Relaxed structures from a DFT study of these cases:
- MoCl5 adsorbed on a full inhibitor layer of acetic acid (bound by AcOH + OH* → C2H3O2* + H2O; 3.9 per nm²) on amorphous Ta2O5 with 4.7 OH per nm²
- the reaction [C2H3O2]* + MoCl5 → Cl* + [C2H3O2]MoCl4* at a full inhibitor layer of acetic acid (bound by AcOH + OH* → C2H3O2* + H2O; 3.9 per nm²) on amorphous Ta2O5 with 4.7 OH per nm²
- the reaction MoCl5 → MoCl4* + Cl* at a full inhibitor layer of acetic acid (bound by AcOH + OH* → C2H3O2* + H2O; 3.9 per nm²) on amorphous Ta2O5 with 4.7 OH per nm²
- MoCl5 adsorbed on a full inhibitor layer of acetic acid (bound by AcOH + OH* → C2H3O2* + H2O; 3.9 per nm²), less one molecule per cell, on amorphous Ta2O5 with 4.7 OH per nm²
- the reaction [C2H3O2]* + MoCl5 → Cl* + [C2H3O2]MoCl4* at a full inhibitor layer of acetic acid (bound by AcOH + OH* → C2H3O2* + H2O; 3.9 per nm²), less one molecule per cell, on amorphous Ta2O5 with 4.7 OH per nm²
- the reaction MoCl5 → MoCl4* + Cl* at a full inhibitor layer of acetic acid (bound by AcOH + OH* → C2H3O2* + H2O; 3.9 per nm²), less one molecule per cell, on amorphous Ta2O5 with 4.7 OH per nm²
- the reaction O-H* + MoCl5 → O-MoCl4* + HCl at a full inhibitor layer of acetic acid (bound by AcOH + OH* → C2H3O2* + H2O; 3.9 per nm²), less one molecule per cell, on amorphous Ta2O5 with 4.7 OH per nm²

They can include metastable forms and reference structures, such as a clean host or a free molecule. Learned potentials proposed many of the starting structures, and made any amorphous part.

A slab (C8Cl4H19MoO70Ta24, net moment 1 μB), relaxed in r2SCAN+rVV10 with the first 49 atoms held:
126
Lattice="11.1278 0 0 -0.443 11.4116 0 0 0 27.5" pbc="T T F"
H 3.724 9.519 6
H 2.882 7.387 6.176
O 2.842 9.295 6.318
O 2.924 6.495 6.567
H 0.595 9.244 6.573
H 1.854 0.684 7.546
O 0.745 9.534 7.479
H 6.773 5.905 7.679
O 9.882 7.999 7.74
O 7.698 6.181 7.752
O 4.599 10.291 7.785
O 2.536 0.328 8.125
O 4.84 5.154 8.054
Ta 2.679 9.712 8.248
Ta 3.183 6.081 8.387
O 7.596 0.341 8.471
O 9.711 10.951 8.577
H 5.228 4.593 8.747
O 1.61 5.16 8.701
O 10.525 2.332 8.774
O 10.202 5.142 8.752
Ta 9.133 6.652 8.841
O 3.209 7.957 8.753
Ta 5.841 0.005 9.033
O 1.934 2.64 8.963
Ta 10.502 9.309 9.037
O 4.866 1.625 9.154
Ta 9.224 1.087 9.33
Ta 0.371 3.85 9.551
O 7.918 2.576 9.663
O 1.227 9.525 9.707
Ta 3.028 1.444 9.814
O 8.508 8.423 9.819
O 3.427 10.754 9.916
O -0.254 7.551 10.129
O 3.652 5.793 10.381
O 8.093 5.995 10.474
O 5.946 4.169 10.618
O 5.814 10.594 10.649
Ta 7.89 4.029 10.814
O 9.86 3.814 10.904
O 9.649 0.663 11.041
O 5.704 8.032 10.97
O 10.435 9.963 11.014
O 1.763 1.004 11.234
O 3.557 2.826 11.165
O 1.224 3.877 11.188
Ta 7.494 7.897 11.373
O 2.809 8.551 11.393
Ta 4.332 4.61 11.555
Ta 0.783 8.412 11.595
Ta 4.343 9.545 11.592
Ta 0.231 0.013 12.172
O -0.074 2.041 12.484
O 1.285 6.796 12.52
O 7.714 9.416 12.506
O 7.968 3.523 12.569
O 3.691 11.108 12.597
Ta 1.924 2.712 12.711
O 1.025 9.998 12.692
O 10.218 8.108 12.819
O 5.376 5.489 12.901
Ta 10.011 3.555 12.988
O 2.92 4.573 12.968
O 9.95 5.416 12.952
O 7.684 6.823 12.996
O 4.9 8.974 13.36
O 9.756 11.09 13.637
O 1.508 0.872 13.717
O 3.507 2.191 13.682
O 0.745 3.901 13.814
Ta 3.286 0.291 14.146
Ta 1.782 5.789 14.1
Ta 9.677 6.896 14.137
Ta 8.376 10.005 14.181
Ta 6.545 5.872 14.337
O 3.049 7.132 14.498
O 9.263 2.98 14.648
O 6.998 11.126 14.734
O 0.16 6.507 14.969
O 8.675 8.381 15.045
O 2.922 9.932 14.957
O 8.355 5.613 15.135
Ta 4.188 8.542 15.077
O 6.35 4.148 15.178
O 5.703 7.147 15.314
O 4.732 0.765 15.435
O 2.332 4.925 15.758
Ta 7.997 3.556 15.927
Ta 6.288 0.184 16.213
O 5.309 9.746 16.228
O 9.285 10.744 16.179
O 7.335 1.895 16.404
H 3.893 3.08 16.405
Cl 1.675 0.675 16.709
Cl 0.603 8.952 16.935
O 9.738 4.097 17.032
C 2.485 4.586 17.033
O 3.544 7.855 17.024
C 3.666 3.691 17.277
Mo 10.458 10.824 17.403
H 4.538 4.327 17.465
H 5.402 8.996 17.666
O 7.766 4.525 17.795
C 9.043 4.67 17.925
O 1.754 5.002 17.904
O 7.008 10.969 17.938
O 5.558 0.578 18.194
H 3.493 3.073 18.155
C 3.908 8.011 18.206
O 5.026 8.606 18.515
Cl 10.375 1.323 18.629
H 9.739 6.513 18.597
C 6.603 0.07 18.734
C 9.651 5.49 18.985
H 2.686 6.545 19.108
H 10.659 5.134 19.188
C 3.069 7.543 19.329
Cl 9.731 9.629 19.251
H 2.195 8.2 19.37
H 9.021 5.514 19.871
C 6.825 0.065 20.196
H 3.61 7.584 20.269
H 7.836 0.422 20.397
H 6.336 10.442 20.542
H 6.078 0.665 20.707

A slab (C8Cl5H20MoO70Ta24, net moment 1 μB), relaxed in r2SCAN+rVV10 with the first 49 atoms held:
128
Lattice="11.1278 0 0 -0.443 11.4116 0 0 0 27.5" pbc="T T F"
H 3.724 9.519 6
H 2.882 7.387 6.176
O 2.842 9.295 6.318
O 2.924 6.495 6.567
H 0.595 9.244 6.573
H 1.854 0.684 7.546
O 0.745 9.534 7.479
H 6.773 5.905 7.679
O 9.882 7.999 7.74
O 7.698 6.181 7.752
O 4.599 10.291 7.785
O 2.536 0.328 8.125
O 4.84 5.154 8.054
Ta 2.679 9.712 8.248
Ta 3.183 6.081 8.387
O 7.596 0.341 8.471
O 9.711 10.951 8.577
H 5.228 4.593 8.747
O 1.61 5.16 8.701
O 10.525 2.332 8.774
O 10.202 5.142 8.752
Ta 9.133 6.652 8.841
O 3.209 7.957 8.753
Ta 5.841 0.005 9.033
O 1.934 2.64 8.963
Ta 10.502 9.309 9.037
O 4.866 1.625 9.154
Ta 9.224 1.087 9.33
Ta 0.371 3.85 9.551
O 7.918 2.576 9.663
O 1.227 9.525 9.707
Ta 3.028 1.444 9.814
O 8.508 8.423 9.819
O 3.427 10.754 9.916
O -0.254 7.551 10.129
O 3.652 5.793 10.381
O 8.093 5.995 10.474
O 5.946 4.169 10.618
O 5.814 10.594 10.649
Ta 7.89 4.029 10.814
O 9.86 3.814 10.904
O 9.649 0.663 11.041
O 5.704 8.032 10.97
O 10.435 9.963 11.014
O 1.763 1.004 11.234
O 3.557 2.826 11.165
O 1.224 3.877 11.188
Ta 7.494 7.897 11.373
O 2.809 8.551 11.393
Ta 0.796 8.451 11.547
Ta 4.332 4.61 11.556
Ta 4.374 9.516 11.585
Ta 0.241 0.011 12.218
O 1.269 6.762 12.428
O 7.7 9.403 12.468
O 3.817 11.192 12.471
O -0.051 2.026 12.559
O 7.985 3.498 12.561
Ta 1.936 2.732 12.729
O 10.245 8.06 12.747
O 1.005 9.992 12.708
O 5.382 5.515 12.883
Ta 10.011 3.571 12.988
O 2.918 4.622 12.975
O 9.925 5.415 13.023
O 7.686 6.829 13.018
O 4.831 8.974 13.357
O 3.572 2.31 13.649
O 9.734 11.101 13.699
O 1.644 0.889 13.763
O 0.761 3.93 13.833
Ta 3.528 0.384 14.044
Ta 1.742 5.885 14.001
Ta 9.642 6.99 14.123
Ta 8.215 10.17 14.164
Ta 6.522 5.904 14.336
O 6.767 11.374 14.286
O 3.01 7.154 14.448
O 9.263 3.074 14.678
O 0.16 6.639 14.948
O 2.922 10.058 14.899
O 8.671 8.483 14.951
O 6.362 4.112 15.061
Ta 4.155 8.616 15.148
O 8.311 5.669 15.222
O 4.914 0.785 15.307
O 5.598 7.121 15.316
H 4.16 3.148 15.892
Ta 7.974 3.642 15.932
O 2.266 5.039 15.869
Ta 6.511 0.142 16.132
O 5.373 9.767 16.116
H 0.804 9.332 16.2
O 8.056 10.692 16.152
O 7.415 1.948 16.406
H 2.658 2.48 16.501
C 3.466 3.181 16.732
C 2.87 4.534 16.842
O 3.217 8.17 16.896
H 8.272 10.084 16.866
C 1.145 9.333 17.239
Cl 10.102 4.088 17.322
C 2.046 8.156 17.445
H 1.691 10.264 17.388
H 3.958 2.871 17.648
O 7.134 4.424 17.707
O 5.27 0.811 17.893
H 0.292 9.265 17.908
O 2.983 5.136 17.967
H 2.442 6.078 18.008
O 1.667 7.197 18.134
O 6.644 11.103 18.19
Cl 9.886 1.121 18.553
C 6.09 0.292 18.704
C 7.06 4.002 18.889
H 5.045 4.583 19.25
O 7.859 3.126 19.362
Mo 9.906 3.11 19.634
Cl 1.04 3.117 19.797
C 6 4.552 19.776
H 6.272 5.587 20.001
C 5.929 0.374 20.179
Cl 9.639 5.304 20.248
H 5.001 0.877 20.44
H 6.783 0.916 20.592
H 5.504 10.782 20.602
H 5.931 3.989 20.702
Cl 9.613 2.307 21.737
